Relaxed structures from a DFT study of a stack of Hf0.5Zr0.5O2/SiO2 on Si(001)

They can include metastable forms and reference structures, such as a clean host or a free molecule. Learned potentials proposed many of the starting structures, and made any amorphous part.

A periodic cell (H4Hf17O130Si122Zr16), relaxed in r2SCAN:
289
Lattice="10.8885 0 0 0 10.8885 0 1.0861 -0.355 38.0228" pbc="T T T"
O 2.858 2.736 0.14
O 8.323 8.119 0.197
Si 4.036 3.863 0.285
Si 9.466 9.276 0.261
Si 1.596 1.738 0.415
Si 2.012 7.057 0.38
Si 4.112 9.396 0.419
Si 7.209 6.975 0.497
Si 7.516 1.806 0.569
Si 9.188 3.586 0.602
Si 0.248 8.156 1.542
Si 2.833 0.059 1.614
Si 8.49 0.027 1.715
Si 5.679 2.79 1.652
Si 3.035 5.47 1.723
Si 5.64 8.201 1.743
Si 8.317 5.391 1.799
Si 0.108 2.771 1.852
Si 4.277 1.386 2.977
Si 9.792 6.802 2.999
Si 1.536 9.539 3
Si 7.041 9.58 3.048
Si 1.567 4.164 3.072
Si 4.35 6.811 3.131
Si 9.79 1.302 3.195
Si 6.933 4.11 3.16
Si 5.636 0.034 4.386
Si 2.935 2.746 4.379
Si 8.355 2.713 4.444
Si 0.221 5.497 4.443
Si 2.919 8.197 4.389
Si 8.411 8.174 4.372
Si 5.652 5.474 4.538
Si 0.263 10.845 4.496
Si 1.613 1.38 5.793
Si 6.987 1.37 5.787
Si 4.257 4.089 5.806
Si 9.739 4.099 5.78
Si 7.065 6.844 5.809
Si 1.575 6.853 5.787
Si 9.741 9.506 5.8
Si 4.291 9.55 5.768
Si 8.367 0.004 7.12
Si 0.22 2.736 7.138
Si 5.642 2.737 7.145
Si 2.916 5.479 7.141
Si 5.668 8.199 7.144
Si 2.957 0.026 7.166
Si 8.399 5.457 7.17
Si 0.211 8.167 7.17
Si 4.32 1.387 8.533
Si 9.722 1.368 8.484
Si 1.567 4.123 8.501
Si 7.005 4.09 8.506
Si 4.3 6.816 8.5
Si 9.75 6.815 8.546
Si 1.575 9.536 8.507
Si 7.033 9.554 8.514
Si 11.062 -0.013 9.84
Si 2.96 2.792 9.849
Si 5.699 0.033 9.88
Si 8.353 2.715 9.862
Si 5.654 5.453 9.872
Si 11.103 5.45 9.897
Si 2.956 8.187 9.866
Si 8.373 8.184 9.89
Si 1.566 1.388 11.088
Si 9.688 4.091 11.21
Si 1.59 6.828 11.231
Si 6.994 6.822 11.237
Si 4.357 9.544 11.21
Si 7.033 1.367 11.3
Si 4.323 4.112 11.286
Si 9.711 9.545 11.281
Si 2.97 0.092 12.418
Si 11.065 2.663 12.451
Si 2.97 5.522 12.62
Si 8.343 5.467 12.593
Si 5.684 8.19 12.645
Si 11.115 8.181 12.595
Si 8.335 -0.03 12.712
Si 5.684 2.737 12.674
Si 1.535 4.048 13.729
Si 1.672 9.615 13.767
Si 4.285 1.318 13.947
Si 9.737 6.822 13.949
Si 9.789 1.333 13.95
Si 7.017 4.128 14.053
Si 4.258 6.928 14.063
Si 7.005 9.49 14.171
Si 2.632 2.524 15.084
Si 10.944 5.191 15.091
Si 0.563 0.192 15.188
Si 8.733 2.976 15.215
Si 3.283 8.78 15.242
Si 5.851 5.777 15.333
Si 5.099 10.408 15.26
Si 8.244 7.856 15.476
O 1.574 1.4 15.631
O 9.852 4.092 15.702
O 7.064 6.774 15.788
H 0.85 5.822 16.169
O 3.069 3.335 16.424
O 8.184 2.203 16.547
O 11.207 10.259 16.591
H 5.374 -0.046 16.66
O 5.101 5.432 16.74
O 2.495 8.658 16.709
O 8.917 8.12 16.96
Si 1.292 9.371 17.561
O 6.486 3.593 17.905
Si 7.86 2.747 18.038
Si 2.593 3.392 17.97
O 10.029 5.932 17.988
O 1.069 3.991 18.076
Si 5.309 4.676 18.144
Si 9.787 7.522 18.204
O 11.229 8.256 18.247
O 9.229 3.495 18.531
O 2.671 1.91 18.587
Si 10.508 4.519 18.647
O 3.826 4.221 18.655
O 1.978 10.268 18.72
O 7.434 1.547 19.007
O 5.928 5.607 19.316
Si 2.071 0.772 19.549
O 9 7.756 19.633
O 11.455 1.276 19.917
O 6.644 10.114 20.003
O 10.752 4.787 20.215
Si 7.521 0.58 20.285
O 9.117 0.276 20.451
Si 6.382 5.236 20.828
O 2.94 0.606 20.896
Si 10.38 1.044 21.076
O 7.837 4.597 21.089
Si 9.211 8.03 21.224
Hf 6 8.838 21.34
O 5.303 4.184 21.472
O 6.369 6.71 21.527
O 10.405 8.983 21.545
O 7.081 1.24 21.683
O 3.277 5.776 21.706
Zr 9.741 4.499 21.83
O 10.031 2.436 21.906
O 4.147 8.261 21.934
O 7.875 8.624 22.049
O 9.352 6.637 22.099
O 2.871 3.161 22.198
Si 3.91 4.383 22.234
O 1.554 7.689 22.193
O 11.016 0.3 22.372
Si 3.026 7.198 22.417
O 5.401 10.308 22.61
Hf 3.162 1.062 22.808
Zr 0.687 9.241 23.144
O 11.318 4.816 23.173
O 2.576 9.99 23.31
Zr 7.601 6.669 23.367
Hf 6.59 0.878 23.576
O 4.907 1.969 23.616
O 1.601 1.831 23.764
O 3.854 4.61 23.894
O 6.474 5.04 23.853
Hf 10.44 1.565 23.98
O 8.42 1.991 24.035
O 8.873 4.894 23.962
O 3.348 7.213 24.091
O 5.885 7.639 24.092
Hf 1.86 3.841 24.211
Zr 4.437 9.22 24.167
O 11.485 7.846 24.721
Zr 10.443 6.036 24.786
O 8.74 7.481 24.84
O 10.63 10.65 24.793
O 6.259 10.169 24.924
Hf 5.046 5.949 25.027
O 3.722 0.341 25.11
Zr 7.526 3.638 25.064
O 10.998 3.095 25.298
O 1.407 5.485 25.51
O 6.589 1.697 25.586
Zr 4.549 2.228 25.79
O 2.706 3.029 25.952
O 5.597 4.047 25.97
Hf 2.158 7.329 26.067
O 3.716 8.774 26.087
O 6.718 6.286 26.362
O 3.779 6.054 26.566
O 8.632 9.758 26.589
O 9.794 6.003 26.666
Zr 6.829 -0.243 26.812
Hf 8.31 7.594 26.844
Hf 10.535 10.452 26.841
O 1.465 0.797 26.919
O 1.271 9.13 26.931
O 8.005 3.757 26.971
Zr 3.029 10.481 26.97
O 9.938 1.482 27.111
Hf 0.927 2.735 27.202
O 4.723 0.883 27.405
O 6.522 8.798 27.625
Zr 6.5 4.932 27.944
O 1.89 6.875 28.105
O 9.96 7.927 28.115
O 7.294 1.14 28.246
O 10.397 3.931 28.268
O 2.244 3.762 28.392
Hf 8.884 2.515 28.463
O 4.905 3.647 28.478
Zr 3.354 5.474 28.558
O 8.025 6.182 28.611
Hf 9.957 5.867 28.832
O 5.213 6.402 28.922
O 10.609 10.342 28.935
O 2.774 9.707 28.956
Zr 11.711 8.519 29.06
Zr 5.614 1.882 29.27
O 0.905 1.871 29.431
O 7.294 3.473 29.475
Hf 5.778 8.33 29.463
O 5.416 10.467 29.719
O 3.73 1.498 29.959
O 11.074 6.931 30.208
Hf 2.349 2.954 30.282
O 9.251 1.883 30.357
O 2.911 5.089 30.454
O 7.382 8.197 30.461
Hf 3.614 10.359 30.596
Zr 10.883 0.492 30.672
O 9.542 4.683 30.808
O 4.418 8.469 30.974
O 0.902 9.366 30.983
O 5.833 2.522 31.328
Zr 7.913 3.256 31.492
O 1.972 0.866 31.684
O 1.039 3.686 31.723
Si 10.57 4.512 32.033
Si 7.709 8.416 32.027
O 3.485 3.359 32.163
O 7.075 4.967 32.158
Hf 11.162 7.867 32.231
O 2.394 7.217 32.341
O 9.171 7.861 32.296
O 9.877 0.122 32.393
O 7.462 9.968 32.385
Si 4.827 2.601 32.608
Zr 2.509 5.179 32.56
O 7.785 1.716 32.73
O 11.218 5.817 32.716
O 3.216 9.842 32.776
O 6.502 7.615 32.861
Si 8.396 0.256 33.021
O 4.278 1.114 32.992
O 4.733 5.958 33.049
Hf 4.059 7.96 33.039
Si 2.76 0.481 33.077
O 9.755 3.601 33.144
Si 6.38 5.962 33.191
O 5.437 3.332 33.935
O 11.201 8.726 34.019
O 1.933 0.783 34.396
O 2.432 5.221 34.522
O 8.236 0.069 34.641
O 7.192 5.846 34.601
Si 9.982 3.445 34.804
O 3.412 7.64 34.901
O 11.507 2.888 35.144
O 8.788 2.515 35.334
O 9.261 7.476 35.331
O 3.482 2.558 35.413
O 9.641 4.919 35.364
Si 1.956 1.962 35.522
Si 5.109 2.817 35.464
Si 2.444 6.481 35.539
Si 10.755 8.154 35.452
Si 7.804 1.255 35.65
O 6.193 1.59 35.618
Si 8.492 6.068 35.562
O 11.824 7 35.834
O 5.437 3.828 36.703
O 10.805 9.245 36.687
O 1.866 1.278 36.99
O 2.88 5.908 36.997
O 8.158 0.799 37.149
O 7.875 6.001 37.064
H 5.847 9.612 37.231
H 10.76 3.653 37.295
O 4.115 7.905 37.966

A periodic cell (H4Hf17O130Si122Zr16), relaxed in HSE06:
289
Lattice="10.8885 0 0 0 10.8885 0 1.0861 -0.355 38.0228" pbc="T T T"
O 2.86 2.72 0.166
O 8.325 8.111 0.224
Si 4.036 3.845 0.298
Si 9.468 9.263 0.274
Si 1.6 1.722 0.427
Si 2.013 7.053 0.383
Si 4.111 9.39 0.44
Si 7.209 6.969 0.509
Si 7.512 1.796 0.586
Si 9.18 3.57 0.63
Si 2.832 0.051 1.633
Si 0.249 8.145 1.553
Si 8.488 0.014 1.722
Si 5.676 2.778 1.669
Si 3.031 5.459 1.724
Si 8.311 5.383 1.813
Si 5.639 8.191 1.756
Si 0.107 2.756 1.862
Si 4.275 1.377 2.991
Si 9.791 6.793 3.006
Si 1.533 9.528 3.01
Si 1.565 4.155 3.076
Si 4.346 6.798 3.136
Si 7.039 9.57 3.056
Si 9.787 1.289 3.201
Si 6.928 4.101 3.17
Si 5.634 0.024 4.391
Si 2.931 2.739 4.384
Si 8.353 2.703 4.444
Si 0.219 5.486 4.446
Si 2.917 8.186 4.392
Si 8.409 8.164 4.376
Si 5.647 5.465 4.544
Si 0.26 10.833 4.503
Si 1.609 1.371 5.794
Si 6.985 1.361 5.788
Si 4.253 4.08 5.811
Si 9.737 4.089 5.779
Si 1.572 6.843 5.788
Si 7.062 6.835 5.811
Si 4.289 9.54 5.769
Si 9.738 9.496 5.804
Si 8.365 -0.004 7.119
Si 0.217 2.727 7.136
Si 5.64 2.728 7.143
Si 2.912 5.471 7.141
Si 5.665 8.19 7.142
Si 2.955 0.017 7.163
Si 8.397 5.448 7.167
Si 0.209 8.157 7.168
Si 4.317 1.379 8.529
Si 9.719 1.361 8.48
Si 1.563 4.114 8.496
Si 7.002 4.082 8.501
Si 4.297 6.809 8.496
Si 9.747 6.806 8.542
Si 1.574 9.528 8.502
Si 7.03 9.546 8.509
Si 11.059 -0.021 9.83
Si 2.957 2.785 9.84
Si 5.697 0.025 9.873
Si 8.35 2.707 9.855
Si 5.651 5.445 9.862
Si 11.101 5.442 9.889
Si 2.955 8.182 9.86
Si 8.37 8.177 9.881
Si 1.563 1.38 11.075
Si 9.686 4.085 11.2
Si 1.589 6.822 11.22
Si 6.99 6.816 11.224
Si 4.357 9.536 11.203
Si 7.029 1.36 11.291
Si 4.319 4.107 11.275
Si 9.709 9.538 11.268
Si 2.969 0.088 12.403
Si 11.062 2.655 12.435
Si 2.97 5.519 12.607
Si 8.34 5.463 12.576
Si 5.684 8.181 12.634
Si 11.112 8.175 12.579
Si 8.333 -0.039 12.697
Si 5.679 2.732 12.659
Si 1.533 4.044 13.708
Si 1.671 9.609 13.746
Si 4.28 1.315 13.931
Si 9.784 1.325 13.932
Si 9.732 6.819 13.931
Si 7.013 4.125 14.03
Si 4.259 6.922 14.054
Si 7.007 9.479 14.154
Si 2.625 2.522 15.067
Si 10.935 5.182 15.064
Si 0.563 0.188 15.162
Si 8.724 2.97 15.192
Si 3.284 8.78 15.22
Si 5.099 10.401 15.231
Si 5.857 5.77 15.321
Si 8.246 7.85 15.468
O 1.568 1.397 15.595
O 9.841 4.087 15.664
O 7.066 6.77 15.765
H 0.83 5.804 16.152
O 3.044 3.332 16.411
O 8.175 2.206 16.528
H 5.376 -0.059 16.632
O 11.215 10.261 16.567
O 5.126 5.414 16.733
O 2.504 8.671 16.69
O 8.916 8.107 16.954
Si 1.299 9.379 17.54
O 6.478 3.564 17.913
Si 7.864 2.738 18.023
Si 2.584 3.397 17.959
O 10.043 5.942 18.001
O 1.069 4.007 18.085
Si 5.315 4.66 18.139
Si 9.797 7.53 18.201
O 11.235 8.267 18.222
O 9.225 3.505 18.5
O 2.651 1.919 18.582
O 3.826 4.217 18.633
Si 10.503 4.522 18.649
O 1.976 10.277 18.702
O 7.469 1.533 18.998
O 5.932 5.582 19.318
Si 2.061 0.775 19.538
O 9.03 7.774 19.637
O 11.443 1.263 19.916
O 6.647 10.115 20.004
O 10.718 4.76 20.224
Si 7.523 0.578 20.286
O 9.113 0.271 20.481
Si 6.373 5.225 20.836
O 2.93 0.619 20.884
Si 10.381 1.042 21.087
O 7.821 4.585 21.118
Si 9.208 8.019 21.235
Hf 5.997 8.83 21.331
O 5.283 4.192 21.481
O 6.358 6.7 21.528
O 10.383 8.972 21.611
O 7.066 1.243 21.675
O 3.261 5.791 21.721
Zr 9.724 4.494 21.842
O 10.032 2.431 21.916
O 4.152 8.266 21.941
O 7.863 8.598 22.045
O 9.332 6.618 22.095
O 2.857 3.18 22.21
Si 3.894 4.398 22.245
O 1.561 7.718 22.201
O 11.029 0.302 22.377
Si 3.026 7.216 22.427
O 5.43 10.283 22.623
Hf 3.136 1.072 22.797
O 11.284 4.813 23.188
Zr 0.696 9.253 23.16
O 2.591 9.999 23.313
Zr 7.587 6.663 23.366
Hf 6.583 0.882 23.57
O 4.883 1.948 23.609
O 1.59 1.848 23.76
O 3.846 4.622 23.9
O 6.469 5.046 23.873
Hf 10.437 1.576 23.982
O 8.411 2.007 24.041
O 8.856 4.902 23.974
O 3.348 7.231 24.097
O 5.881 7.636 24.102
Hf 1.848 3.854 24.223
Zr 4.442 9.227 24.174
O 11.471 7.856 24.72
O 10.633 -0.225 24.796
Zr 10.428 6.049 24.783
O 8.724 7.469 24.834
O 6.241 10.187 24.943
Hf 5.041 5.95 25.043
O 3.712 0.345 25.129
Zr 7.509 3.644 25.073
O 11.003 3.089 25.309
O 1.387 5.504 25.499
O 6.572 1.714 25.567
Zr 4.537 2.217 25.77
O 2.706 3.033 25.948
O 5.586 4.046 25.984
Hf 2.151 7.34 26.07
O 3.703 8.791 26.083
O 6.705 6.291 26.381
O 3.761 6.064 26.571
O 8.627 9.771 26.587
O 9.79 6.017 26.66
Zr 6.832 -0.233 26.814
Hf 8.306 7.598 26.843
Hf 10.537 10.462 26.843
O 1.467 0.798 26.927
O 1.272 9.14 26.937
O 7.987 3.767 26.972
Zr 3.027 10.489 26.975
O 9.943 1.488 27.124
Hf 0.931 2.736 27.214
O 4.711 0.913 27.401
O 6.529 8.822 27.628
Zr 6.5 4.942 27.952
O 1.898 6.893 28.111
O 9.964 7.933 28.107
O 7.275 1.161 28.234
O 10.391 3.939 28.266
O 2.248 3.78 28.392
Hf 8.877 2.525 28.459
O 4.914 3.68 28.516
Zr 3.356 5.49 28.562
O 8.026 6.188 28.607
Hf 9.959 5.88 28.822
O 5.206 6.42 28.915
O 10.617 10.345 28.934
O 2.772 9.719 28.956
Zr 11.71 8.529 29.055
Zr 5.608 1.903 29.267
O 0.915 1.881 29.441
O 7.297 3.479 29.482
Hf 5.78 8.348 29.463
O 5.408 10.478 29.702
O 3.74 1.515 29.965
O 11.07 6.947 30.196
O 9.253 1.882 30.343
Hf 2.358 2.973 30.282
O 2.903 5.104 30.448
O 7.383 8.224 30.463
Hf 3.617 10.375 30.594
Zr 10.885 0.499 30.659
O 9.552 4.668 30.83
O 4.429 8.492 30.978
O 0.895 9.371 30.97
O 5.848 2.517 31.331
Zr 7.922 3.259 31.487
O 1.972 0.863 31.681
O 1.063 3.698 31.734
Si 10.588 4.509 32.047
Si 7.723 8.429 32.025
O 3.509 3.388 32.147
O 7.088 4.955 32.178
Hf 11.17 7.874 32.227
O 2.411 7.223 32.341
O 9.183 7.872 32.282
O 9.889 0.131 32.374
O 7.479 9.976 32.398
Si 4.833 2.61 32.603
Zr 2.521 5.194 32.553
O 7.817 1.727 32.72
O 11.24 5.825 32.701
O 3.227 9.853 32.774
O 6.526 7.618 32.857
Si 8.417 0.268 33.017
O 4.268 1.13 32.98
O 4.755 5.976 33.049
Hf 4.073 7.969 33.038
Si 2.759 0.486 33.074
O 9.793 3.606 33.17
Si 6.4 5.969 33.195
O 5.432 3.324 33.941
O 11.196 8.721 34.022
O 1.937 0.791 34.394
O 2.451 5.242 34.507
O 8.263 0.084 34.637
O 7.207 5.859 34.606
Si 10.004 3.447 34.826
O 3.432 7.652 34.901
O 11.526 2.889 35.178
O 8.813 2.513 35.346
O 9.278 7.467 35.346
O 3.495 2.538 35.429
O 9.646 4.915 35.387
Si 1.968 1.951 35.537
Si 5.118 2.802 35.469
Si 2.465 6.494 35.532
Si 10.767 8.15 35.457
O 6.215 1.588 35.61
Si 8.502 6.067 35.575
Si 7.824 1.259 35.654
O 11.847 7.009 35.828
O 5.441 3.8 36.718
O 10.81 9.229 36.702
O 1.884 1.257 36.998
O 2.893 5.921 36.991
O 7.879 6.006 37.073
O 8.163 0.808 37.156
H 10.74 3.633 37.319
H 5.844 9.609 37.253
O 4.111 7.907 37.991
